Relaxed structures: amorphous SiO2/HfO2 with an oxide layer of 75% Ce and 25% Nd

Each slab has the added oxide between SiO2 below and HfO2 above. Learned potentials melted, quenched and relaxed it. DFT then relaxed only its middle, for up to 12 steps.

A slab (Ce6Hf24Nd2O111Si24), relaxed in r2SCAN:
167
Lattice="10.5 0 0 0 10.5 0 0 0 30" pbc="T T F"
O 8.393 4.509 5.415
O 8.244 7.063 5.405
O 7.973 9.884 5.49
O 0.347 5.81 5.626
O 7.394 2.097 5.757
O 5.726 4.216 5.89
O 3.001 4.612 5.919
Si 9.213 5.822 5.941
O 9.852 1.128 6.093
Si 7.237 3.66 6.194
Si 8.273 8.459 6.247
Si 8.248 0.815 6.266
O 0.649 3.451 6.337
Si 1.443 4.853 6.43
O 4.195 2.248 6.526
Si 4.308 3.884 6.614
O 9.821 8.393 6.683
Si 0.405 1.994 6.974
O 1.873 1.411 7.224
O 1.326 9.439 7.493
Si 3.43 1.327 7.614
O 9.158 5.789 7.568
O 7.431 8.527 7.662
O 3.8 10.243 7.718
O 7.784 0.582 7.82
O 7.485 3.846 7.807
O 1.698 5.361 7.96
Si 0.031 8.687 8.086
O 4.382 4.26 8.217
O 3.086 7.684 8.281
Si 2.68 9.255 8.341
O 10.147 2.132 8.369
Si 8.338 4.94 8.665
Si 7.905 9.722 8.7
Si 1.965 6.646 8.899
O 0.535 7.417 8.956
O 9.495 9.501 9.03
O 3.798 1.893 9.086
Si 4.317 3.323 9.59
O 9.227 4.076 9.731
O 7.557 5.992 9.653
Si 9.852 2.605 9.848
O 2.333 9.778 9.793
O 7.263 9.845 10.196
O 5.69 3.166 10.443
O 2.4 6.458 10.444
O 8.937 1.468 10.496
O 0.734 2.705 10.638
O 3.184 3.569 10.77
Si 8.077 0.384 11.321
Nd 7.185 7.368 11.447
Si 2.683 9.831 11.361
Si 2.067 2.488 11.467
O 2.264 0.882 11.716
O 4.129 9.228 11.685
Si 1.75 7.063 11.83
O 0.291 6.337 11.888
O 6.975 1.374 11.998
Si 5.926 2.589 11.977
O 1.607 8.709 11.98
O 8.948 9.905 12.211
O 4.516 1.967 12.555
O 1.931 3.244 12.884
O 6.113 3.848 12.972
O 2.749 6.571 13.013
O 8.429 6.44 13.101
O 5.664 6.574 13.063
Si 10.022 6.28 13.331
Ce 3.546 4.459 13.378
O 6.563 9.36 13.39
Ce 4.572 8.414 13.774
Si 4.376 1.296 14.083
O 0.218 7.52 14.114
O 3.626 10.395 14.1
O 10.296 4.963 14.207
Nd 10.107 9.737 14.25
O 5.889 1.198 14.671
Ce 6.875 5.243 14.662
Si 6.787 10.308 14.72
O 3.639 2.492 14.871
O 8.259 0.321 15.052
O 2.554 4.895 15.172
O 3.708 7.497 15.551
O 8.246 3.743 15.727
Ce 1.754 6.997 15.781
O 5.969 9.387 15.804
O 1.415 9.4 15.865
Hf 10.208 4.124 16.019
O 9.268 8.549 16.031
O 5.188 4.293 16.103
O 6.528 6.487 16.177
O 1.199 2.895 16.447
Hf 3.239 3.517 16.582
O 0.295 5.772 16.921
Si 2.078 9.562 17.336
Ce 7.739 2.254 17.427
O 9.599 1.258 17.532
O 3.578 10.123 17.464
Hf 5.369 5.695 17.723
Hf 5.419 9.288 17.743
Ce 9.278 9.388 17.781
O 7.123 0.345 17.897
O 3.34 5.113 17.862
O 1.929 8.015 17.941
O 9.61 3.737 18.065
O 2.989 2.317 18.226
O 1.278 0.104 18.279
O 4.633 7.529 18.375
Hf 0.743 2.234 18.45
O 7.147 8.64 18.64
O 7.123 5.739 18.82
O 9.498 7.377 18.802
O 5.447 3.976 18.949
Hf 10.441 5.548 18.995
O 1.384 4.087 19.26
O 5.173 10.419 19.447
Hf 3.093 0.641 19.741
O 7.435 2.258 19.664
Hf 3.402 3.928 19.787
Hf 2.908 7.363 19.808
Hf 7.803 7.311 19.962
Hf 7.037 0.073 20.135
O 9.096 9.808 20.061
O 1.351 1.653 20.275
Hf 7.107 4.222 20.25
O 2.949 9.225 20.262
O 4.274 2.194 20.429
O 9.066 5.31 20.426
O 4.134 5.783 20.369
O 1.127 6.475 20.413
O 6.792 8.836 21.22
O 6.727 6.172 21.421
O 8.954 7.545 21.677
O 8.273 3.397 21.819
O 3.204 3.952 21.925
O 5.835 0.57 22.034
O 5.733 4.017 22.044
O 3.272 7.422 22.049
Hf 9.63 9.482 21.999
O 3.222 0.572 22.085
O 8.542 0.675 22.062
O 0.45 4.045 22.268
Hf 10.281 6.041 22.25
Hf 4.712 2.299 22.42
Hf 9.88 2.243 22.527
Hf 4.818 5.832 22.451
O 0.522 0.386 22.592
O 0.544 7.989 22.798
Hf 4.619 9.511 22.763
Hf 7.393 7.253 23.122
O 5.418 7.78 23.252
Hf 7.304 3.945 23.446
O 8.697 5.678 23.458
Hf 7.172 0.632 23.599
Hf 1.998 4.048 23.57
O 8.132 9.153 23.561
Hf 2.098 0.768 23.731
Hf 2.238 7.394 23.707
O 6.066 2.384 23.929
O 6.267 5.619 23.948
O 3.345 2.369 23.961
O 3.423 5.66 23.97
O 0.969 5.803 24.012
O 8.541 2.302 24.08
O 0.867 2.378 24.133
O 2.799 9.349 24.156
O 5.556 10.189 24.338

A slab (Ce6Hf24Nd2O111Si24), relaxed in r2SCAN:
167
Lattice="10.5 0 0 0 10.5 0 0 0 29" pbc="T T F"
O 4.413 2.258 5.031
O 3.94 5.146 5.081
O 2.058 3.404 5.22
O 4.41 7.723 5.335
O 5.436 10.142 5.422
O 2.868 0.084 5.492
O 1.858 6.798 5.49
O 9.622 7.086 5.539
Si 3.628 3.621 5.565
O 0.536 1.276 5.729
O 7.02 7.79 5.697
Si 4.308 0.776 5.78
Si 3.434 6.524 5.817
O 0.703 9.109 5.909
Si 5.616 8.594 5.986
Si 0.883 2.815 6.149
O 10.113 3.799 6.061
O 7.891 5.193 6.17
Si 0.564 7.515 6.167
Si 1.424 10.497 6.228
Si 8.194 6.815 6.291
Si 8.693 3.921 6.834
O 8.135 2.381 6.882
O 3.928 3.719 7.154
O 4.317 1.161 7.371
O 3.536 6.479 7.427
O 5.439 8.671 7.603
O 1.507 2.741 7.665
O 0.491 7.145 7.763
O 1.609 0.13 7.85
O 6.822 0.281 7.899
O 8.406 7.182 7.871
Si 4.563 2.6 8.108
Si 7.302 1.797 8.166
O 6.127 2.892 8.206
O 8.848 4.271 8.395
Si 1.221 1.483 8.652
Si 9.74 7.282 8.81
Si 6.03 9.64 8.753
Si 3.529 6.13 9.04
O 10.188 1.009 9.094
O 9.851 8.828 9.396
O 3.048 4.649 9.479
O 7.976 1.884 9.62
O 4.096 2.367 9.601
O 5.054 6.467 9.59
O 6.844 8.547 9.672
O 4.908 10.25 9.74
O 1.663 2.286 10.038
O 2.585 7.05 10.015
Si 9.862 10.291 10.136
O 9.541 6.45 10.177
Si 2.988 3.253 10.366
Ce 8.948 3.642 10.421
Si 5.925 7.461 10.492
O 8.654 9.969 11.198
O 0.597 10.48 11.151
Si 4.541 10.007 11.3
O 7.328 3.885 11.465
O 6.964 6.807 11.527
O 5.064 8.435 11.514
Si 2.09 6.743 11.556
O 2.973 9.891 11.593
O 1.248 5.344 11.659
Ce 8.809 7.889 11.715
O 1.027 8.013 11.799
O 3.337 3.396 11.888
Si 1.495 9.573 12.11
O 5.22 0.553 12.309
O 9.71 4.115 12.688
O 3.202 6.727 12.712
Si 0.634 4.773 13.092
O 5.467 5.41 13.501
Nd 7.549 4.315 13.62
O 1.166 9.824 13.649
O 8.404 6.616 13.677
Ce 5.089 7.393 13.764
O 0.437 6.202 13.915
O 1.524 3.884 14.049
Nd 3.715 3.89 14.026
O 6.993 9.399 14.07
Hf 5.482 0.264 14.259
O 4.251 9.256 14.26
O 7.212 2.056 14.682
Si 9.642 6.649 14.736
O 4.768 2.016 15.218
O 9.758 8.188 15.208
Hf 0.964 9.465 15.56
O 6.078 4.199 15.706
Si 6.208 2.59 15.828
O 6.213 7.21 15.87
O 9.385 5.698 16.016
Ce 7.758 9.176 16.026
O 2.174 0.417 16.115
O 3.662 5.372 16.125
O 1.982 7.904 16.251
O 5.91 10.345 16.381
O 9.77 10.315 16.524
Hf 5.572 5.731 16.987
O 6.679 2.297 17.385
Hf 2.509 6.397 17.361
O 7.386 5.177 17.797
Hf 2.402 0.801 17.949
O 8.052 7.873 17.867
O 0.625 1.951 17.953
O 4.058 2.013 17.98
Hf 9.114 6.176 17.951
O 4.247 7.057 18.029
O 0.585 6.715 18.202
Hf 5.66 0.592 18.258
O 7.714 10.464 18.296
Hf 9.699 0.494 18.453
O 3.839 9.947 18.468
O 1.032 9.854 18.561
O 2.5 4.524 18.814
O 5.352 4.546 18.93
O 9.362 4.571 19.165
Ce 7.362 3.554 19.278
Hf 3.997 3.275 19.523
Ce 0.653 3.469 19.453
Hf 0.531 8.226 19.631
Hf 4.342 8.333 19.608
Hf 7.644 8.748 19.663
O 5.877 9.749 19.796
O 9.306 2.007 19.904
O 9.48 9.642 19.932
O 2.357 1.989 20.044
O 5.788 2.047 19.985
O 9.274 7.15 20.047
O 2.42 7.545 20.04
O 6.02 7.278 20.088
O 0.618 3.183 21.703
O 4.119 3.181 21.701
O 7.62 3.181 21.701
O 0.618 8.434 21.71
O 4.118 8.432 21.705
O 7.623 8.431 21.708
O 0.621 0.656 21.9
O 4.121 0.655 21.898
O 7.625 0.654 21.9
O 0.621 5.908 21.903
O 4.119 5.907 21.901
O 7.622 5.906 21.901
Hf 2.371 1.77 22.186
Hf 5.873 1.769 22.185
Hf 9.372 1.77 22.187
Hf 2.37 7.022 22.194
Hf 5.872 7.019 22.192
Hf 9.371 7.022 22.195
Hf 0.62 4.434 23.289
Hf 4.12 4.432 23.287
Hf 7.621 4.432 23.287
Hf 0.621 9.687 23.293
Hf 4.121 9.685 23.289
Hf 7.623 9.684 23.291
O 2.37 0.332 23.713
O 5.873 0.332 23.712
O 9.373 0.331 23.716
O 2.373 3.139 23.657
O 5.871 3.14 23.655
O 9.368 3.138 23.66
O 2.369 5.58 23.716
O 5.871 5.58 23.715
O 9.371 5.579 23.717
O 2.376 8.391 23.665
O 5.868 8.392 23.66
O 9.369 8.389 23.669

A slab (Ce6Hf24Nd2O111Si24), relaxed in r2SCAN:
167
Lattice="10.5 0 0 0 10.5 0 0 0 30" pbc="T T F"
O 0.461 9.756 5.381
O 0.655 1.933 5.487
O 9.621 7.134 5.576
O 3.019 0.403 5.814
O 9.746 4.379 5.88
Si 1.363 0.512 5.99
Si 9.87 8.713 6.075
O 8.379 9.39 6.064
Si 10.28 2.947 6.471
Si 9.252 5.818 6.524
O 5.738 10.232 6.494
O 7.651 5.815 6.929
O 3.642 8.702 6.932
Si 4.124 10.233 6.871
O 8.962 2.128 7.009
O 4.944 6.432 7.008
Si 7.14 9.61 7.122
O 2.16 6.698 7.471
O 0.056 8.493 7.527
O 1.25 0.537 7.607
Si 3.674 7.267 7.643
Si 6.43 6.566 7.722
O 0.745 3.134 7.787
O 6.796 8.162 7.785
O 10.139 5.967 7.88
Si 0.728 7.141 8.123
O 7.773 0.113 8.235
O 4.055 0.388 8.365
Si 8.644 1.46 8.461
Si 0.999 1.764 8.643
O 6.143 5.999 9.244
O 3.961 7.389 9.238
O 10.058 1.288 9.255
O 7.772 2.549 9.286
O 2.225 1.904 9.604
O 1.051 7.441 9.68
Si 3.268 0.626 9.782
O 2.403 9.803 10.103
O 4.861 3.754 10.547
Ce 0.254 5.052 10.585
Si 5.84 5.068 10.559
Si 8.032 3.065 10.818
Si 4.365 7.532 10.832
Si 1.687 8.524 10.855
O 4.098 1.313 10.98
O 9.599 3.356 11.015
O 7.232 4.454 11.078
O 9.455 6.258 11.06
O 5.314 8.714 11.319
O 5.054 6.167 11.443
O 2.895 7.653 11.513
Si 4.045 2.826 11.627
O 7.475 1.889 11.753
O 2.612 3.654 11.83
O 0.598 8.866 11.918
O 1.111 5.615 12.535
O 7.987 9.892 12.807
Si 7.342 0.844 12.954
Si 2.264 4.633 13.12
O 5.758 0.478 13.196
O 4.526 2.649 13.164
Nd 10.045 7.381 13.294
Ce 6.205 8.618 13.409
O 7.754 6.847 13.615
O 3.536 5.428 13.665
O 3.246 0.386 14.12
Si 4.571 1.259 14.093
O 9.497 3.59 14.248
O 7.82 1.65 14.307
O 1.612 3.831 14.365
O 7.023 4.334 14.484
Si 7.128 5.947 14.803
O 5.568 6.49 14.818
Si 8.074 3.165 14.894
Si 0.212 4.239 15.113
Si 4.089 5.827 15.144
O 10.234 8.381 15.242
O 6.611 9.304 15.213
O 10.488 5.821 15.257
O 5.226 1.495 15.556
Nd 1.593 10.196 15.701
O 3.179 6.989 15.778
O 4.245 4.568 16.133
O 7.814 6.179 16.239
Ce 7.954 0.171 16.47
O 8.076 2.961 16.493
O 0.329 3.476 16.517
O 10.121 0.309 16.678
O 2.643 1.718 16.839
Hf 9.667 7.131 16.828
O 3.602 9.56 17.038
O 8.521 8.786 17.334
Hf 4.448 0.858 17.352
O 1.115 8.63 17.43
Ce 2.467 3.716 17.578
Hf 2.856 7.66 17.652
Ce 6.027 4.655 17.923
O 9.685 5.294 18.018
O 6.411 0.534 18.064
Hf 9.422 3.304 18.122
O 4.617 2.916 18.285
O 1.728 5.994 18.267
O 4.453 6.023 18.361
O 8.892 1.115 18.607
Hf 10.102 9.683 18.603
O 0.768 2.772 18.842
O 10.051 7.599 18.98
O 7.471 3.411 19.097
O 3.851 0.767 19.346
O 7.182 6.053 19.337
O 3.447 7.993 19.587
Hf 0.23 5.953 19.793
O 0.773 0.051 19.876
O 2.897 4.15 19.853
Hf 7.387 0.648 19.978
O 8.499 9.435 20.029
O 9.628 4.1 20.284
Hf 3.853 5.947 20.321
O 6.045 9.449 20.345
Hf 4.129 2.649 20.405
O 5.43 4.348 20.517
Hf 7.347 7.819 20.492
Hf 0.41 1.865 20.557
Hf 7.662 4.62 20.745
Ce 3.953 9.701 20.699
O 1.957 6.374 21.023
O 5.73 1.497 21.059
O 8.98 1.478 21.122
O 8.896 6.465 21.101
O 5.568 6.915 21.136
O 2.343 1.705 21.156
O 0.38 2.901 22.707
O 3.877 2.903 22.704
O 7.379 2.904 22.704
O 0.383 8.154 22.7
O 3.88 8.153 22.702
O 7.383 8.154 22.701
O 0.379 0.375 22.9
O 3.879 0.376 22.897
O 7.382 0.378 22.898
O 0.377 5.626 22.901
O 3.88 5.626 22.899
O 7.378 5.626 22.899
Hf 2.129 1.49 23.188
Hf 5.63 1.49 23.186
Hf 9.131 1.491 23.189
Hf 2.129 6.74 23.184
Hf 5.629 6.741 23.185
Hf 9.127 6.74 23.187
Hf 0.378 4.154 24.29
Hf 3.879 4.153 24.289
Hf 7.377 4.154 24.289
Hf 0.379 9.401 24.288
Hf 3.879 9.404 24.286
Hf 7.38 9.405 24.286
O 2.13 0.049 24.714
O 5.629 0.05 24.711
O 9.129 0.051 24.716
O 2.129 2.858 24.661
O 5.629 2.857 24.659
O 9.13 2.859 24.661
O 2.129 5.299 24.712
O 5.629 5.3 24.713
O 9.126 5.299 24.715
O 2.129 8.108 24.655
O 5.632 8.11 24.657
O 9.13 8.109 24.657

A slab (Ce6Hf24Nd2O111Si24), relaxed in r2SCAN:
167
Lattice="10.5 0 0 0 10.5 0 0 0 30" pbc="T T F"
O 3.448 8.718 5.431
O 0.634 7.739 5.585
O 6.03 9.548 5.56
O 8.596 8.468 5.919
O 4.009 0.845 6.027
Si 4.506 9.771 6.142
O 7.993 0.663 6.192
Si 2.166 7.961 6.157
O 9.42 3.087 6.311
Si 7.485 9.611 6.333
O 9.349 5.873 6.402
O 2.666 6.396 6.383
O 3.148 3.468 6.494
Si 9.773 7.464 6.475
O 10.472 0.589 6.577
Si 9.185 1.55 6.87
Si 3.411 1.947 7.09
Si 9.834 4.478 7.116
Si 2.521 4.906 7.091
O 0.948 4.583 7.265
O 1.863 9.152 7.271
Si 1.078 0.036 7.632
O 2.069 1.305 7.748
O 4.611 9.432 7.74
O 7.209 9.273 7.896
O 10.144 7.732 8.052
O 4.399 2.02 8.387
O 3.348 5.159 8.448
O 8.902 1.745 8.47
O 9.188 4.302 8.604
Si 5.838 8.989 8.694
O 0.243 10.16 8.972
O 5.655 7.423 9.083
Si 10.283 8.648 9.344
Si 9.107 2.975 9.508
Si 4.111 2.052 10.024
Si 3.488 4.862 10.033
O 8.877 8.812 10.143
O 3.102 3.311 10.217
O 5.88 9.701 10.171
O 5.035 5.188 10.305
Si 5.99 6.474 10.331
O 10.413 2.631 10.406
O 7.484 5.899 10.357
O 0.853 7.989 10.365
O 8 3.326 10.609
O 3.368 0.774 10.743
O 5.482 2.321 10.85
O 2.689 5.748 11.125
Si 7.842 4.735 11.446
O 9.153 0.585 11.572
O 5.794 7.446 11.614
Si 8.882 9.496 11.594
Si 5.943 9.053 11.682
Si 10.244 1.805 11.792
Si 0.981 8.259 11.955
Si 2.59 0.447 12.142
O 1.18 1.215 12.106
O 2.198 9.321 12.203
Si 5.629 3.037 12.328
O 9.055 5.264 12.317
O 7.447 9.392 12.326
O 6.55 4.384 12.37
O 10.047 8.809 12.488
Si 2.52 5.865 12.749
O 4.907 9.624 12.724
O 4.126 3.385 12.78
O 1.273 6.965 12.854
O 9.585 2.551 13.052
O 6.356 2.032 13.39
O 1.833 4.527 13.362
O 3.186 0.776 13.606
O 3.693 6.505 13.642
Nd 10.193 4.551 14.037
Ce 8.006 0.915 14.08
Ce 3.685 8.851 14.364
Ce 3.07 2.9 14.582
O 9.691 10.471 14.74
O 5.611 7.915 15.088
O 1.027 2.467 15.221
O 5.01 3.789 15.211
O 1.756 9.271 15.471
O 6.687 0.414 15.774
O 8.57 2.42 15.841
Ce 4.861 5.931 15.901
O 0.08 6.997 15.923
Hf 10.249 9.006 15.912
O 2.727 4.686 16.056
O 7.074 4.9 16.251
O 3.092 7.227 16.331
Ce 6.437 2.858 16.446
O 4.233 9.686 16.433
O 10.295 4.544 16.525
O 8.289 8.559 16.469
Hf 6.273 9.069 16.643
Hf 10.35 2.608 16.712
Hf 1.452 5.908 17.028
O 3.969 2.333 17.318
Nd 8.488 6.366 17.25
Hf 2.535 9.026 17.409
O 5.96 7.161 17.675
O 0.436 9.618 17.674
O 4.855 4.681 18.092
Si 3.627 3.639 18.292
O 0.576 2.14 18.48
O 6.425 2.239 18.537
O 1.955 7.383 18.472
O 6.013 9.92 18.519
O 2.225 4.483 18.596
O 10.403 5.917 18.76
Hf 4.654 0.93 18.913
O 3.083 10.278 18.89
O 7.734 5.985 19.352
Hf 5.683 6.049 19.63
O 8.612 8.559 19.607
O 3.495 2.657 19.684
Ce 10.273 9.743 19.87
Hf 1.485 2.651 20.142
O 3.79 6.268 20.142
O 8.407 0.633 20.21
O 8.869 3.719 20.157
Hf 1.894 6.21 20.164
Hf 7.327 2.549 20.333
Hf 6.993 9.547 20.267
Hf 9.324 5.622 20.378
O 5.746 0.822 20.709
O 6.066 4.237 20.694
O 6.021 7.815 20.718
O 0.772 0.91 20.812
O 0.785 4.459 20.803
O 0.492 7.602 20.811
O 7.243 2.54 22.423
O 1.993 2.55 22.422
O 1.995 6.038 22.417
O 7.245 6.042 22.42
O 1.995 9.541 22.421
O 7.246 9.536 22.422
O 4.718 2.539 22.616
O 9.966 2.544 22.613
O 4.72 6.039 22.613
O 9.969 6.042 22.61
O 4.719 9.539 22.613
O 9.971 9.545 22.615
Hf 0.583 0.795 22.906
Hf 5.834 0.789 22.906
Hf 0.586 4.293 22.903
Hf 5.834 4.291 22.905
Hf 0.586 7.791 22.901
Hf 5.838 7.789 22.906
Hf 3.249 2.541 24.004
Hf 8.5 2.542 24.006
Hf 3.25 6.039 24.001
Hf 8.503 6.04 24.003
Hf 3.251 9.538 24.003
Hf 8.501 9.539 24.005
O 1.957 0.797 24.375
O 4.397 0.788 24.428
O 7.206 0.79 24.376
O 9.647 0.792 24.431
O 1.958 4.297 24.379
O 4.4 4.29 24.429
O 7.209 4.294 24.376
O 9.65 4.292 24.429
O 1.959 7.79 24.373
O 4.399 7.789 24.43
O 7.21 7.791 24.379
O 9.651 7.79 24.425

A slab (Ce6Hf24Nd2O111Si24), relaxed in r2SCAN:
167
Lattice="10.5 0 0 0 10.5 0 0 0 29" pbc="T T F"
O 6.463 9.793 5.03
O 0.962 0.732 5.083
O 8.982 10.395 5.091
O 3.79 0.089 5.312
O 9.45 2.54 5.332
O 8.366 7.775 5.268
O 7.145 3.904 5.411
O 9.337 5.275 5.641
Si 7.912 9.303 5.609
Si 9.97 1.032 5.691
O 4.889 5.607 5.714
O 4.597 8.189 5.758
Si 2.286 0.317 5.948
Si 5.062 9.721 5.868
O 4.737 3.018 5.954
Si 8.681 3.822 5.979
Si 5.747 4.28 6.146
Si 9.066 6.73 6.323
Si 4.341 6.861 6.619
O 0.046 7.358 6.653
O 1.889 9.407 6.659
O 2.49 1.681 6.821
O 2.732 6.909 6.964
Si 3.699 2.698 7.144
Si 1.471 7.931 7.217
O 7.829 9.237 7.243
O 9.979 0.842 7.307
O 5.452 10.163 7.407
O 8.748 3.639 7.599
O 8.011 6.479 7.582
O 3.157 4.156 7.684
O 6.177 4.528 7.697
O 5.326 6.929 7.929
O 0.675 4.201 8.323
Si 6.609 5.971 8.303
Si 6.807 9.943 8.297
O 4.516 2.015 8.363
O 7.634 0.804 8.657
Si 9.265 0.885 8.765
O 1.376 7.925 8.83
Si 9.715 3.779 8.893
Si 2.153 4.12 8.992
O 9.684 2.271 9.53
O 3.645 8.916 9.484
O 9.742 10.018 9.484
O 6.274 9.395 9.741
O 2.491 2.695 9.784
Si 4.011 2.115 9.876
O 6.592 5.882 9.908
O 9.309 4.943 9.969
O 2.316 5.221 10.136
Si 2.261 8.335 10.102
Si 4.763 9.662 10.365
O 4.153 0.654 10.532
O 10.024 7.528 10.58
O 4.967 3.078 10.736
Si 10.184 9.164 10.794
O 1.32 9.422 10.929
Si 9.542 6.083 11.141
O 2.75 7.462 11.373
Si 6.741 5.665 11.506
O 6.945 1.398 11.759
Si 6.06 2.715 11.904
O 8.127 6.404 11.884
O 4.954 9.213 11.897
O 6.894 4.126 11.976
O 9.323 9.627 12.027
O 0.019 5.464 12.269
Ce 2.215 5.535 12.29
O 5.577 6.442 12.33
Nd 7.197 9.799 12.505
O 5.142 2.542 13.234
Ce 3.022 9.308 13.218
O 1.881 0.465 13.596
O 1.736 3.943 13.783
O 1.836 7.448 13.826
O 3.936 5.332 13.934
Si 5.144 6.452 13.936
O 4.471 7.864 14.462
O 8.041 8.885 14.539
O 4.76 0.224 14.591
Si 5.31 1.782 14.656
O 6.479 6.215 14.795
Nd 10.119 3.959 14.875
O 9.922 1.502 15.003
O 6.891 1.619 15.046
Hf 2.917 4.002 15.428
Hf 1.237 0.649 15.457
O 4.385 2.672 15.641
O 2.658 9.509 15.585
Ce 8.349 0.163 15.784
Ce 2.168 7.267 15.877
Hf 7.686 7.375 15.919
O 1.134 5.296 16.011
O 0.028 9.59 16.033
O 9.138 6.018 16.077
O 1.59 2.551 16.179
Hf 4.637 9.623 16.421
O 3.633 5.61 16.475
O 6.585 9.333 16.542
O 9.661 3.608 17.202
O 6.496 6.83 17.524
O 3.859 8.025 17.451
O 8.856 8.213 17.651
O 1.401 0.52 17.822
Hf 10.178 5.48 17.843
O 4.252 0.304 17.925
O 9.294 0.588 17.857
O 0.976 7.428 17.932
Hf 4.679 6.274 18.058
Hf 0.12 9.37 18.069
Hf 0.38 2.378 18.243
O 4.756 4.202 18.346
O 1.292 4.25 18.517
O 8.345 5.417 18.866
O 7.064 2.029 19.061
Hf 2.987 0.554 19.362
Ce 6.754 4.007 19.352
Ce 7.681 7.605 19.393
Hf 3.121 3.862 19.525
O 3.126 5.98 19.524
Hf 8.275 0.588 19.592
O 1.952 2.2 19.617
O 1.995 9.273 19.642
O 6.957 9.518 19.74
O 9.777 2.144 19.933
O 5.767 5.98 19.945
Hf 1.712 7.299 19.865
O 9.743 9.389 19.941
O 0.045 6.175 19.963
O 4.437 2.33 20.075
O 3.389 0.606 21.609
O 8.642 0.611 21.595
O 3.39 4.095 21.616
O 8.642 4.107 21.595
O 3.392 7.593 21.608
O 8.644 7.605 21.592
O 0.667 0.607 21.805
O 5.913 0.607 21.793
O 0.668 4.106 21.808
O 5.915 4.105 21.798
O 0.67 7.608 21.799
O 5.916 7.603 21.789
Hf 4.795 2.355 22.095
Hf 10.051 2.357 22.087
Hf 4.797 5.853 22.094
Hf 10.053 5.857 22.083
Hf 4.799 9.354 22.086
Hf 10.054 9.357 22.084
Hf 2.135 0.603 23.196
Hf 7.383 0.608 23.178
Hf 2.133 4.102 23.2
Hf 7.386 4.108 23.18
Hf 2.134 7.603 23.194
Hf 7.386 7.607 23.175
O 8.674 5.861 23.547
O 8.673 9.358 23.545
O 3.426 2.348 23.573
O 0.982 2.355 23.624
O 6.234 2.357 23.614
O 8.673 2.361 23.552
O 0.982 5.858 23.62
O 3.425 5.852 23.568
O 6.235 5.861 23.614
O 3.426 9.349 23.557
O 0.983 9.355 23.621
O 6.235 9.357 23.608
